Relaxed structures from a DFT study of these cases:
- (cyclopentadienyl)indium adsorbed on a full inhibitor layer of (dimethylamino)trimethylsilane (bound by SiMe3(NMe2) + H* → SiC3H9* + C2H7N; 2.8 per nm²) on amorphous SiO2 with 4.1 OH per nm²
- the reaction O-H* + InCp → O-In* + CpH (InCp = (cyclopentadienyl)indium) at a full inhibitor layer of (dimethylamino)trimethylsilane (bound by SiMe3(NMe2) + H* → SiC3H9* + C2H7N; 2.8 per nm²) on amorphous SiO2 with 4.1 OH per nm²
- the reaction O-[C3H9Si]* + InCp → O-In* + [C3H9Si]C5H5 (InCp = (cyclopentadienyl)indium) at a full inhibitor layer of (dimethylamino)trimethylsilane (bound by SiMe3(NMe2) + H* → SiC3H9* + C2H7N; 2.8 per nm²) on amorphous SiO2 with 4.1 OH per nm²
- (cyclopentadienyl)indium adsorbed on a full inhibitor layer of (dimethylamino)trimethylsilane (bound by SiMe3(NMe2) + H* → SiC3H9* + C2H7N; 2.8 per nm²), less one molecule per cell, on amorphous SiO2 with 4.1 OH per nm²
- the reaction O-H* + InCp → O-In* + CpH (InCp = (cyclopentadienyl)indium) at a full inhibitor layer of (dimethylamino)trimethylsilane (bound by SiMe3(NMe2) + H* → SiC3H9* + C2H7N; 2.8 per nm²), less one molecule per cell, on amorphous SiO2 with 4.1 OH per nm²
- the reaction O-[C3H9Si]* + InCp → O-In* + [C3H9Si]C5H5 (InCp = (cyclopentadienyl)indium) at a full inhibitor layer of (dimethylamino)trimethylsilane (bound by SiMe3(NMe2) + H* → SiC3H9* + C2H7N; 2.8 per nm²), less one molecule per cell, on amorphous SiO2 with 4.1 OH per nm²

They can include metastable forms and reference structures, such as a clean host or a free molecule. Learned potentials proposed many of the starting structures, and made any amorphous part.

A slab (C12H43InO60Si33), relaxed in r2SCAN+rVV10 with the first 34 atoms held:
149
Lattice="12.0481 0 0 -0.1842 12.0409 0 0 0 30" pbc="T T F"
H 6.495 8.504 6
H 1.397 2.37 6.221
H 5.891 4.253 6.189
H 11.44 11.547 6.235
O 0.269 11.591 6.618
O 0.771 2.226 6.933
O 8.161 3.645 7.092
H 10.633 4.226 7.212
Si 6.606 3.958 7.436
Si 6.571 8.685 7.449
Si 0.771 0.764 7.654
O 7.192 10.182 7.744
H 2.94 4.14 7.884
Si 9.444 3.98 8.027
O 5.941 2.668 8.148
O 7.549 7.546 8.092
O 5.076 8.57 8.086
O 2.237 0.405 8.21
O 6.488 5.182 8.481
O 9.145 0.083 8.704
O 11.695 0.874 8.784
O 9.067 5.368 8.81
O 3.884 10.753 8.875
O 9.703 2.679 8.951
Si 7.654 6.183 8.968
Si 7.948 10.878 9.001
Si 3.326 0.06 9.346
Si 10.2 1.178 9.301
Si 4.285 9.267 9.312
O 8.806 9.659 9.647
O 2.968 8.441 9.835
O 6.863 11.426 10.101
O 5.329 9.28 10.562
O 2.308 11.819 10.685
Si 3.002 4.304 9.329
O 2.988 5.898 9.477
O 4.465 1.167 9.663
Si 5.35 2.523 9.652
O 4.37 3.752 9.986
O 1.793 3.593 10.146
O 7.313 6.477 10.51
Si 2.836 7.027 10.592
O 6.55 2.65 10.734
O 10.335 1.112 10.908
Si 9.199 9.503 11.22
O 1.397 6.779 11.318
O 10.667 10.078 11.506
O 11.755 3.268 11.58
O 4.131 7.035 11.587
O 9.044 3.197 11.748
Si 1.324 3.316 11.674
O 9.031 7.987 11.727
Si 7.105 11.503 11.713
Si 10.45 2.382 11.925
Si 5.002 8.384 11.916
Si 7.594 2.488 11.953
Si 7.716 7.062 11.952
Si 2.002 0.305 12.126
O 7.899 0.904 12.066
O 8.18 10.384 12.099
O 2.019 1.939 12.218
O 0.289 11.923 12.351
O 6.43 7.913 12.532
O 1.753 4.568 12.646
O 5.88 11.269 12.746
Si 1.186 6.095 12.789
Si 11.391 10.706 12.806
O 4.041 9.25 12.881
O 8.09 5.889 12.97
O 2.721 11.594 13.245
O 0.296 9.489 13.298
O 10.688 1.871 13.43
O 7 2.919 13.397
O 11.767 6.003 13.488
O 1.919 7.21 13.731
Si 3.382 10.278 13.94
O 10.341 11.341 13.896
Si 1.135 8.536 14.302
Si 5.91 11.394 14.387
Si 10.153 0.792 14.499
Si 8.517 5.708 14.536
H 4.284 3.173 14.559
H 4.963 4.796 14.721
O 6.051 0.917 14.759
O 8.606 1.193 14.798
Si 7.221 2.038 14.752
O 9.045 4.273 14.937
O 9.708 6.804 14.867
O 2.33 9.457 14.863
O 4.522 10.785 14.946
H 1.436 2.176 14.951
Si 11.287 6.549 14.969
H 6.659 6.838 15.013
O 7.126 10.606 15.072
C 4.456 3.994 15.26
O 0.011 7.962 15.311
O 7.211 6.164 15.421
H 1.099 11.396 15.386
H 3.473 4.353 15.571
O 10.84 0.965 15.939
H 0.589 3.375 15.926
C 1.174 2.454 15.978
O 6.952 2.892 16.11
O 11.722 5.592 16.211
H 9.244 8.568 16.231
H 9.927 10.193 16.265
H 2.11 2.667 16.496
H 2.705 6.115 16.477
C 0.956 11.512 16.46
Si 5.461 3.416 16.714
C 9.19 9.535 16.73
Si 7.497 10.269 16.667
Si 0.234 1.05 16.753
H 6.18 8.162 16.792
H 0.408 10.638 16.821
H 4.354 1.185 16.919
H 2.191 7.741 16.921
H 1.951 11.501 16.913
In 9.275 3.682 16.974
C 2.193 6.699 17.244
C 6.208 9.105 17.343
H 5.212 9.55 17.302
H 8.525 0.439 17.41
H 6.762 0.382 17.516
C 4.606 2.008 17.592
H 6.366 5.572 17.551
Si 0.478 6.065 17.616
C 7.489 11.845 17.665
H 9.476 9.396 17.776
H 11.51 8.302 17.904
H 3.679 2.378 18.042
C 5.817 4.732 17.976
H 2.799 6.647 18.153
H 1.156 3.759 18.311
H 5.218 1.617 18.407
H 4.874 5.112 18.379
H 6.429 8.861 18.385
C 11.532 7.377 18.481
C 11.868 1.195 18.56
H 10.5 7.059 18.649
C 0.611 4.596 18.747
H 7.559 11.604 18.73
H 11.211 2.032 18.792
H 6.386 4.322 18.815
H 11.359 0.276 18.867
H 11.677 4.234 19.058
H 0.722 1.293 19.168
H -0.074 7.596 19.457
H 1.144 4.909 19.649

A slab (C12H44O60Si33), relaxed in r2SCAN+rVV10 with the first 34 atoms held:
149
Lattice="12.0481 0 0 -0.1842 12.0409 0 0 0 27.5" pbc="T T F"
H 6.495 8.504 6
H 1.397 2.37 6.221
H 5.891 4.253 6.189
H 11.44 11.547 6.235
O 0.269 11.591 6.618
O 0.771 2.226 6.933
O 8.161 3.645 7.092
H 10.633 4.226 7.212
Si 6.606 3.958 7.436
Si 6.571 8.685 7.449
Si 0.771 0.764 7.654
O 7.192 10.182 7.743
H 2.94 4.14 7.884
Si 9.444 3.98 8.027
O 5.941 2.668 8.148
O 7.549 7.546 8.092
O 5.076 8.57 8.086
O 2.237 0.405 8.21
O 6.488 5.182 8.481
O 9.145 0.083 8.704
O 11.695 0.874 8.784
O 9.067 5.368 8.81
O 3.884 10.753 8.875
O 9.703 2.679 8.951
Si 7.654 6.183 8.968
Si 7.948 10.878 9
Si 3.326 0.06 9.347
Si 10.2 1.178 9.301
Si 4.285 9.267 9.312
O 8.806 9.659 9.647
O 2.968 8.441 9.835
O 6.863 11.426 10.101
O 5.329 9.28 10.562
O 2.308 11.819 10.685
Si 3.009 4.31 9.332
O 3.005 5.902 9.487
O 4.468 1.166 9.662
Si 5.356 2.518 9.657
O 4.373 3.746 9.988
O 1.79 3.62 10.152
O 7.347 6.456 10.529
Si 2.843 7.034 10.6
O 6.548 2.635 10.757
O 10.352 1.093 10.906
Si 9.206 9.498 11.212
O 1.404 6.79 11.328
O 10.683 10.08 11.434
O 11.76 3.271 11.6
O 4.127 7.049 11.605
O 9.061 3.186 11.737
Si 1.333 3.339 11.682
O 9.049 7.986 11.735
Si 7.112 11.496 11.711
Si 10.464 2.359 11.91
Si 5 8.4 11.928
Si 7.61 2.468 11.965
Si 7.722 7.076 11.973
Si 2.011 0.328 12.121
O 7.932 0.888 12.067
O 8.178 10.368 12.09
O 2.03 1.961 12.21
O 0.296 11.944 12.34
O 6.435 7.933 12.517
O 1.755 4.59 12.659
Si 11.39 10.712 12.74
O 5.872 11.294 12.728
Si 1.204 6.124 12.808
O 4.029 9.271 12.888
O 8.106 5.945 13.044
O 0.29 9.493 13.237
O 2.745 11.646 13.24
O 10.668 1.893 13.441
O 7.075 2.897 13.429
O 11.789 6.021 13.522
O 1.921 7.263 13.74
O 10.277 11.325 13.765
Si 3.383 10.322 13.937
H 10.048 3.824 14.124
Si 1.127 8.596 14.288
Si 5.929 11.385 14.374
Si 10.176 0.736 14.482
H 4.22 3.037 14.482
Si 8.661 5.616 14.533
O 9.335 4.144 14.682
H 4.859 4.674 14.691
O 6.111 0.896 14.787
Si 7.275 2.021 14.803
O 8.66 1.175 14.869
O 2.279 9.566 14.86
O 4.532 10.804 14.944
Si 11.365 6.578 15.024
O 9.766 6.74 14.955
O 7.147 10.555 14.988
H 1.556 1.946 15.117
C 4.359 3.847 15.202
O 0.007 8.037 15.307
H 3.365 4.186 15.501
O 7.458 5.64 15.601
O 11.017 0.72 15.826
H 9.571 8.957 15.833
H 0.66 3.282 15.856
H 7.324 4.757 15.979
C 1.209 2.361 16.069
O 6.922 2.946 16.089
O 11.906 5.642 16.223
H 6.539 7.739 16.166
H 2.87 6.21 16.408
Si 7.459 10.017 16.541
H 1.458 11.218 16.452
H 2.098 2.618 16.641
C 9.262 9.62 16.64
H 9.874 10.524 16.592
Si 5.366 3.299 16.669
H 2.336 7.833 16.845
H 5.315 8.842 16.818
H 4.403 1.001 16.883
Si 0.139 1.1 16.918
C 6.367 8.551 16.874
C 2.368 6.795 17.181
C 0.927 11.608 17.321
H 7.743 0.271 17.509
H 5.804 5.627 17.475
C 4.638 1.831 17.551
Si 0.676 6.133 17.609
H 9.476 9.118 17.586
H 0.273 10.817 17.697
C 7.043 11.377 17.745
H 5.969 11.571 17.756
C 5.57 4.661 17.922
H 6.552 8.153 17.876
H 11.629 8.34 17.888
H 3.717 2.137 18.056
H 3.003 6.769 18.071
H 1.673 11.818 18.093
H 10.655 2.547 18.216
H 5.323 1.476 18.323
H 1.406 3.849 18.311
C 11.269 1.67 18.431
H 4.636 4.767 18.481
C 11.72 7.433 18.486
H 6.355 4.414 18.642
H 10.598 0.865 18.745
H 10.714 7.07 18.712
C 0.856 4.68 18.751
H 7.333 11.081 18.757
H 11.934 4.307 19.08
H 11.926 1.904 19.27
H 0.15 7.699 19.432
H 1.402 5.009 19.64

A slab (C17H49InO60Si33), relaxed in r2SCAN+rVV10 with the first 34 atoms held:
160
Lattice="12.0481 0 0 -0.1842 12.0409 0 0 0 30" pbc="T T F"
H 6.495 8.504 6
H 1.397 2.37 6.221
H 5.891 4.253 6.189
H 11.44 11.547 6.236
O 0.269 11.591 6.618
O 0.771 2.226 6.933
O 8.161 3.645 7.092
H 10.633 4.226 7.212
Si 6.606 3.958 7.436
Si 6.571 8.685 7.449
Si 0.771 0.764 7.654
O 7.192 10.182 7.744
H 2.94 4.14 7.884
Si 9.444 3.98 8.027
O 5.941 2.668 8.148
O 7.549 7.546 8.092
O 5.076 8.57 8.086
O 2.237 0.405 8.21
O 6.488 5.182 8.481
O 9.145 0.083 8.704
O 11.695 0.874 8.784
O 9.067 5.368 8.81
O 3.884 10.753 8.875
O 9.703 2.679 8.951
Si 7.654 6.183 8.968
Si 7.948 10.878 9.001
Si 3.326 0.06 9.346
Si 10.2 1.178 9.301
Si 4.285 9.267 9.312
O 8.806 9.659 9.647
O 2.968 8.441 9.835
O 6.863 11.426 10.101
O 5.329 9.28 10.562
O 2.308 11.819 10.685
Si 3.016 4.307 9.333
O 3.02 5.9 9.484
O 4.474 1.164 9.665
Si 5.366 2.517 9.662
O 4.379 3.743 9.991
O 1.798 3.62 10.156
O 7.323 6.462 10.523
Si 2.845 7.031 10.595
O 6.568 2.654 10.757
O 10.342 1.074 10.901
Si 9.194 9.492 11.219
O 1.403 6.786 11.309
O 10.67 10.054 11.472
O 11.757 3.238 11.579
O 4.121 7.055 11.609
Si 1.325 3.325 11.679
O 9.024 7.976 11.734
Si 7.103 11.491 11.716
O 9.089 3.162 11.841
Si 10.496 2.304 11.937
Si 4.98 8.412 11.928
O 7.949 0.877 12.014
Si 7.608 2.445 11.981
Si 7.68 7.095 11.962
Si 1.999 0.319 12.118
O 8.17 10.363 12.102
O 2.018 1.949 12.211
O 0.288 11.912 12.302
O 6.417 7.966 12.518
O 1.711 4.58 12.662
Si 1.171 6.117 12.78
Si 11.437 10.659 12.754
O 5.881 11.332 12.765
O 4.016 9.292 12.877
O 7.998 5.958 13.049
O 0.371 9.444 13.184
O 2.706 11.631 13.253
O 10.744 1.786 13.436
O 7.079 2.843 13.45
O 11.722 6.093 13.423
H 9.405 3.821 13.621
O 1.926 7.198 13.746
Si 3.365 10.318 13.947
O 10.418 11.237 13.894
Si 1.151 8.544 14.277
Si 5.909 11.407 14.418
Si 10.222 0.678 14.503
O 9.469 4.278 14.471
Si 8.614 5.671 14.514
O 8.663 1.017 14.729
Si 7.325 1.972 14.843
O 6.111 0.901 14.887
Si 11.299 6.581 14.944
O 9.696 6.807 14.949
O 2.297 9.508 14.866
O 7.082 10.512 15.043
O 4.496 10.826 14.952
H 1.924 1.286 15.247
O -0.015 8.014 15.266
O 7.502 5.577 15.683
H 7.084 4.688 15.753
O 10.937 0.864 15.926
H 1.211 2.738 15.947
O 7.342 2.933 16.095
O 11.812 5.585 16.107
H 9.483 8.991 16.126
C 1.567 1.731 16.18
H 0.108 10.37 16.153
H 6.483 7.7 16.262
H 2.804 5.84 16.425
Si 7.288 10.023 16.626
H 2.376 7.533 16.69
H 2.433 1.813 16.843
H 5.174 8.773 16.778
H 9.666 10.619 16.787
Si 0.213 0.682 16.91
C 6.228 8.527 16.927
C 9.095 9.691 16.867
H 1.585 10.781 17.025
C 0.504 10.926 17.002
C 2.319 6.532 17.119
In 9.088 3.588 17.191
Si 0.579 5.996 17.518
H 7.524 0.28 17.596
H 5.703 11.663 17.64
H 11.555 8.219 17.806
C 6.759 11.409 17.763
H 6.038 3.623 17.909
H 9.28 9.271 17.859
H 0.081 10.471 17.9
H 4.921 4.98 17.969
H 2.914 6.546 18.037
H 6.347 8.166 17.953
H 1.075 3.632 18.108
C 11.672 7.32 18.411
C 5.679 4.437 18.541
C 11.721 1.165 18.624
C 0.646 4.499 18.61
H 11.277 2.157 18.69
H 6.505 5.128 18.723
H 10.676 6.959 18.682
H 6.912 11.103 18.802
H 10.983 0.436 18.97
H 11.698 4.23 18.964
H 4.183 1.638 19.173
H 0.517 1.131 19.319
H 2.862 2.806 19.25
H 0.137 7.598 19.336
H 1.259 4.718 19.488
H 9.003 1.689 19.747
C 3.731 2.42 19.787
Si 4.959 3.791 20.129
H 6.5 1.027 20.235
C 8.277 2.292 20.277
C 6.991 1.942 20.535
H 3.341 5.631 20.501
H 3.37 1.961 20.711
H 9.483 4.116 20.807
C 8.538 3.591 20.858
C 4.135 5.168 21.094
C 6.33 3.048 21.258
H 4.848 5.954 21.351
C 7.41 4.035 21.471
H 3.685 4.805 22.02
H 7.291 4.968 22.003
H 5.772 2.757 22.156

A slab (C9H35InO60Si32), relaxed in r2SCAN+rVV10 with the first 34 atoms held:
137
Lattice="12.0481 0 0 -0.1842 12.0409 0 0 0 30" pbc="T T F"
H 6.495 8.504 6
H 1.397 2.37 6.221
H 5.891 4.253 6.189
H 11.44 11.547 6.235
O 0.269 11.591 6.618
O 0.771 2.226 6.933
O 8.161 3.645 7.092
H 10.633 4.226 7.212
Si 6.606 3.958 7.436
Si 6.571 8.685 7.449
Si 0.771 0.764 7.654
O 7.192 10.182 7.744
H 2.94 4.14 7.884
Si 9.444 3.98 8.027
O 5.941 2.668 8.148
O 7.549 7.546 8.092
O 5.076 8.57 8.086
O 2.237 0.405 8.21
O 6.488 5.182 8.481
O 9.145 0.083 8.704
O 11.695 0.874 8.784
O 9.067 5.368 8.81
O 3.884 10.753 8.875
O 9.703 2.679 8.951
Si 7.654 6.183 8.968
Si 7.948 10.878 9.001
Si 3.326 0.06 9.346
Si 10.2 1.178 9.301
Si 4.285 9.267 9.312
O 8.806 9.659 9.647
O 2.968 8.441 9.835
O 6.863 11.426 10.101
O 5.329 9.28 10.562
O 2.308 11.819 10.685
Si 3.016 4.306 9.332
O 3.02 5.9 9.482
O 4.474 1.164 9.666
Si 5.365 2.517 9.661
O 4.38 3.742 9.991
O 1.798 3.618 10.154
O 7.328 6.458 10.525
Si 2.845 7.03 10.593
O 6.569 2.653 10.752
O 10.342 1.077 10.901
Si 9.191 9.494 11.22
O 1.401 6.785 11.304
O 10.666 10.06 11.476
O 11.758 3.24 11.58
O 4.121 7.053 11.608
Si 1.327 3.325 11.678
O 9.025 7.978 11.737
Si 7.101 11.494 11.716
O 9.088 3.166 11.84
Si 10.494 2.31 11.935
Si 4.982 8.409 11.927
O 7.948 0.881 12.017
Si 7.608 2.448 11.978
Si 7.684 7.093 11.964
Si 1.999 0.318 12.118
O 8.165 10.364 12.102
O 2.017 1.948 12.211
O 0.287 11.912 12.31
O 6.417 7.959 12.518
O 1.716 4.581 12.658
Si 1.173 6.117 12.776
Si 11.43 10.663 12.761
O 5.876 11.341 12.761
O 4.021 9.289 12.88
O 8.012 5.959 13.055
O 0.353 9.445 13.202
O 2.707 11.628 13.25
O 10.737 1.796 13.436
O 7.072 2.856 13.443
O 11.728 6.086 13.426
H 9.416 3.799 13.659
O 1.928 7.203 13.737
Si 3.366 10.316 13.946
O 10.407 11.247 13.895
Si 1.151 8.542 14.281
Si 5.904 11.418 14.413
Si 10.208 0.688 14.502
O 9.471 4.275 14.5
Si 8.617 5.675 14.524
O 8.652 1.041 14.732
Si 7.306 1.988 14.84
O 6.097 0.914 14.879
O 2.298 9.509 14.866
Si 11.313 6.566 14.951
O 9.711 6.799 14.958
O 7.084 10.533 15.037
O 4.497 10.829 14.951
H 1.92 1.201 15.251
O 0 7.996 15.279
O 7.507 5.58 15.691
H 7.109 4.681 15.774
O 10.916 0.88 15.929
H 1.238 2.675 15.936
O 7.334 2.953 16.091
O 11.826 5.56 16.106
H 9.458 8.969 16.104
H 0.058 10.347 16.115
C 1.57 1.662 16.179
H 6.433 7.738 16.234
H 2.8 5.927 16.285
Si 7.284 10.037 16.621
H 2.378 7.585 16.725
H 2.435 1.732 16.843
H 5.149 8.822 16.79
H 9.67 10.589 16.774
Si 0.19 0.649 16.911
C 6.202 8.557 16.918
C 9.086 9.67 16.852
H 1.509 10.715 17.048
C 0.433 10.882 16.987
In 9.17 3.502 17.093
C 2.348 6.548 17.063
Si 0.632 5.966 17.5
H 7.582 0.288 17.57
H 5.741 11.728 17.616
C 6.787 11.44 17.749
H 11.572 8.162 17.83
H 9.269 9.241 17.84
H 2.989 6.479 17.945
H 6.332 8.177 17.935
H -0.034 10.423 17.861
H 1.213 3.607 18.076
C 11.712 7.26 18.425
C 11.715 1.133 18.63
C 0.766 4.463 18.58
H 11.356 2.154 18.721
H 10.726 6.877 18.701
H 6.922 11.149 18.795
H 10.913 0.46 18.949
H 11.839 4.167 18.966
H 0.498 1.007 19.329
H 0.181 7.539 19.347
H 1.398 4.708 19.438

A molecule (C8H14Si), relaxed in r2SCAN+rVV10:
23
C8H14Si
Si -0.831 0.197 -0.193
C -1.614 -0.403 -1.783
H -2.425 0.263 -2.088
H -0.889 -0.435 -2.599
H -2.036 -1.404 -1.671
C -2.146 0.321 1.132
H -1.736 0.702 2.069
H -2.604 -0.65 1.336
H -2.943 1.001 0.821
C -0.015 1.852 -0.455
H -0.749 2.576 -0.819
H 0.788 1.789 -1.191
H 0.409 2.241 0.471
C 0.454 -1.119 0.37
C 1.137 -0.588 1.569
C 2.413 -0.261 1.236
C 2.649 -0.623 -0.141
C 1.518 -1.172 -0.656
H -0.138 -2.029 0.507
H 0.663 -0.446 2.529
H 3.14 0.204 1.888
H 3.578 -0.469 -0.673
H 1.379 -1.546 -1.66

A slab (C14H41InO60Si32), relaxed in r2SCAN+rVV10 with the first 34 atoms held:
148
Lattice="12.0481 0 0 -0.1842 12.0409 0 0 0 27.5" pbc="T T F"
H 6.495 8.504 6
H 1.397 2.37 6.221
H 5.891 4.253 6.189
H 11.44 11.547 6.235
O 0.269 11.591 6.618
O 0.771 2.226 6.933
O 8.161 3.645 7.092
H 10.633 4.226 7.212
Si 6.606 3.958 7.436
Si 6.571 8.685 7.449
Si 0.771 0.764 7.654
O 7.192 10.182 7.743
H 2.94 4.14 7.884
Si 9.444 3.98 8.027
O 5.941 2.668 8.148
O 7.549 7.546 8.092
O 5.076 8.57 8.086
O 2.237 0.405 8.21
O 6.488 5.182 8.481
O 9.145 0.083 8.704
O 11.695 0.874 8.784
O 9.067 5.368 8.81
O 3.884 10.753 8.875
O 9.703 2.679 8.951
Si 7.654 6.183 8.968
Si 7.948 10.878 9
Si 3.326 0.06 9.347
Si 10.2 1.178 9.301
Si 4.285 9.267 9.312
O 8.806 9.659 9.647
O 2.968 8.441 9.835
O 6.863 11.426 10.101
O 5.329 9.28 10.562
O 2.308 11.819 10.685
Si 3.014 4.303 9.327
O 3.042 5.899 9.452
O 4.472 1.16 9.661
Si 5.357 2.515 9.657
O 4.373 3.739 9.991
O 1.795 3.62 10.149
O 7.288 6.452 10.516
Si 2.862 7.019 10.569
O 6.543 2.638 10.758
O 10.338 1.098 10.907
Si 9.209 9.479 11.213
O 1.416 6.776 11.26
O 10.689 10.015 11.507
O 11.739 3.273 11.555
O 4.139 7.038 11.585
O 9.043 3.187 11.743
Si 1.306 3.325 11.668
O 9.006 7.961 11.703
Si 7.113 11.478 11.719
Si 10.451 2.373 11.916
Si 7.669 7.078 11.943
Si 4.971 8.407 11.919
Si 7.602 2.464 11.966
Si 1.994 0.294 12.129
O 7.901 0.881 12.069
O 8.199 10.367 12.092
O 1.974 1.929 12.196
O 0.308 11.836 12.371
O 6.41 7.967 12.529
O 1.713 4.582 12.644
Si 1.183 6.128 12.735
Si 11.377 10.645 12.83
O 5.912 11.221 12.78
O 3.989 9.256 12.879
O 7.976 5.953 13.05
O 11.721 6.139 13.324
O 2.737 11.619 13.256
O 10.691 1.879 13.425
O 7.074 2.881 13.439
O 0.186 9.402 13.417
O 1.942 7.219 13.689
O 10.302 11.322 13.856
Si 3.354 10.287 13.957
Si 1.133 8.483 14.36
Si 5.928 11.334 14.426
Si 10.206 0.769 14.499
H 4.329 3.423 14.558
Si 8.33 6.184 14.626
H 5.219 4.947 14.672
O 9.702 7.051 14.704
O 6.082 0.861 14.801
O 8.66 1.157 14.826
H 1.853 1.674 14.847
Si 7.256 1.963 14.781
Si 11.226 6.545 14.843
H 6.636 7.608 14.793
O 2.274 9.498 14.884
O 4.521 10.742 14.955
O 7.127 10.546 15.141
H 0.894 3.13 15.167
C 4.624 4.227 15.239
O 7.104 6.967 15.34
O 8.695 4.827 15.416
O 0.123 7.761 15.407
C 1.426 2.297 15.636
H 3.716 4.734 15.572
H 8.022 4.184 15.732
O 11.011 0.878 15.868
H 10.529 4.804 15.93
O 11.363 5.299 15.864
O 7.024 2.929 16.06
H 2.26 2.715 16.202
H 9.255 8.59 16.381
H 9.967 10.204 16.361
H 3.071 7.177 16.489
H 1.267 11.187 16.543
Si 0.293 1.33 16.747
Si 5.578 3.575 16.698
C 9.219 9.573 16.848
Si 7.534 10.334 16.763
H 4.376 1.402 16.937
H 1.692 4.924 17.029
H 6.104 8.31 17.095
H 8.583 0.565 17.352
H 6.621 5.711 17.404
C 0.917 11.814 17.366
H 6.825 0.493 17.528
C 2.878 6.765 17.47
H 5.245 9.804 17.495
C 4.654 2.23 17.592
C 6.21 9.293 17.554
C 7.567 11.971 17.657
H 11.348 3.331 17.827
C 2.178 5.564 17.751
C 6.106 4.883 17.894
H 9.511 9.463 17.896
H 1.966 0.002 17.995
H 3.74 2.661 18.013
H 0.218 11.221 17.962
C 11.748 2.373 18.167
H 5.238 1.836 18.426
H 5.225 5.295 18.395
H 6.441 9.138 18.612
H 10.971 1.859 18.738
H 6.766 4.463 18.658
C 3.321 7.312 18.7
In 0.68 7.479 18.664
H 7.675 11.769 18.727
H 0.526 2.588 18.85
H 3.902 8.214 18.816
C 2.196 5.372 19.155
H 1.745 4.548 19.688
C 2.903 6.45 19.738
H 3.092 6.588 20.792

A slab (C14H41InO60Si32), relaxed in r2SCAN+rVV10 with the first 34 atoms held:
148
Lattice="12.0481 0 0 -0.1842 12.0409 0 0 0 27.5" pbc="T T F"
H 6.495 8.504 6
H 1.397 2.37 6.221
H 5.891 4.253 6.189
H 11.44 11.547 6.235
O 0.269 11.591 6.618
O 0.771 2.226 6.933
O 8.161 3.645 7.092
H 10.633 4.226 7.212
Si 6.606 3.958 7.436
Si 6.571 8.685 7.449
Si 0.771 0.764 7.654
O 7.192 10.182 7.743
H 2.94 4.14 7.884
Si 9.444 3.98 8.027
O 5.941 2.668 8.148
O 7.549 7.546 8.092
O 5.076 8.57 8.086
O 2.237 0.405 8.21
O 6.488 5.182 8.481
O 9.145 0.083 8.704
O 11.695 0.874 8.784
O 9.067 5.368 8.81
O 3.884 10.753 8.875
O 9.703 2.679 8.951
Si 7.654 6.183 8.968
Si 7.948 10.878 9
Si 3.326 0.06 9.347
Si 10.2 1.178 9.301
Si 4.285 9.267 9.312
O 8.806 9.659 9.647
O 2.968 8.441 9.835
O 6.863 11.426 10.101
O 5.329 9.28 10.562
O 2.308 11.819 10.685
Si 3.014 4.303 9.327
O 3.043 5.899 9.451
O 4.472 1.16 9.661
Si 5.357 2.515 9.657
O 4.373 3.739 9.991
O 1.796 3.62 10.15
O 7.289 6.452 10.516
Si 2.863 7.019 10.568
O 6.544 2.639 10.757
O 10.337 1.098 10.907
Si 9.21 9.479 11.213
O 1.416 6.775 11.259
O 10.689 10.017 11.505
O 11.739 3.271 11.555
O 4.14 7.037 11.583
O 9.044 3.186 11.747
Si 1.306 3.324 11.669
O 9.006 7.961 11.703
Si 7.113 11.477 11.72
Si 10.452 2.371 11.918
Si 7.668 7.078 11.943
Si 4.971 8.406 11.919
Si 7.602 2.464 11.965
Si 1.994 0.295 12.129
O 7.9 0.88 12.069
O 8.2 10.367 12.092
O 1.975 1.929 12.198
O 0.307 11.839 12.369
O 6.411 7.968 12.529
O 1.711 4.581 12.645
Si 1.181 6.128 12.734
Si 11.379 10.646 12.827
O 5.913 11.218 12.78
O 3.988 9.254 12.878
O 7.972 5.952 13.051
O 11.719 6.143 13.32
O 2.736 11.617 13.255
O 10.693 1.876 13.427
O 7.071 2.879 13.438
O 0.192 9.403 13.409
O 1.942 7.217 13.689
O 10.306 11.319 13.857
Si 3.353 10.285 13.957
Si 1.133 8.483 14.355
Si 5.928 11.33 14.426
Si 10.205 0.766 14.5
H 4.334 3.387 14.57
Si 8.327 6.183 14.627
H 5.167 4.94 14.711
O 9.698 7.05 14.705
O 6.082 0.856 14.802
O 8.658 1.152 14.82
Si 7.255 1.959 14.779
Si 11.224 6.547 14.841
H 6.633 7.606 14.797
H 1.906 1.555 14.887
O 2.273 9.496 14.886
O 4.52 10.739 14.955
H 0.955 3.031 15.131
O 7.126 10.54 15.141
C 4.599 4.189 15.265
O 7.1 6.963 15.342
O 8.691 4.825 15.415
O 0.118 7.767 15.401
C 1.463 2.209 15.643
H 3.673 4.655 15.606
H 8.018 4.184 15.733
O 11.002 0.877 15.874
H 10.531 4.802 15.924
O 11.365 5.298 15.856
O 7.025 2.923 16.06
H 2.287 2.638 16.216
H 9.941 10.072 16.263
H 2.989 6.949 16.45
H 9.186 8.498 16.506
H 1.196 11.114 16.572
Si 5.576 3.547 16.713
Si 0.293 1.291 16.757
Si 7.534 10.329 16.762
C 9.201 9.528 16.854
H 4.406 1.357 16.963
H 6.046 8.349 17.082
H 1.584 4.774 17.182
H 8.642 0.536 17.349
H 6.578 5.706 17.408
C 0.863 11.756 17.392
H 6.881 0.516 17.506
C 2.82 6.611 17.463
H 5.241 9.86 17.53
C 4.68 2.189 17.615
C 6.19 9.318 17.561
C 7.604 11.968 17.648
H 11.391 3.329 17.81
C 2.103 5.45 17.846
C 6.101 4.86 17.905
H 9.54 9.53 17.894
H 3.765 2.608 18.045
H 0.149 11.185 17.992
H 1.736 11.963 18.018
C 11.773 2.369 18.163
H 5.278 1.803 18.443
H 5.224 5.241 18.437
H 6.795 4.452 18.644
C 3.318 7.226 18.639
H 6.436 9.132 18.61
H 10.988 1.879 18.744
In 0.697 7.484 18.67
H 3.927 8.116 18.676
H 7.695 11.768 18.72
H 0.557 2.581 18.841
C 2.158 5.354 19.258
C 2.906 6.45 19.746
H 1.702 4.581 19.86
H 3.131 6.655 20.783
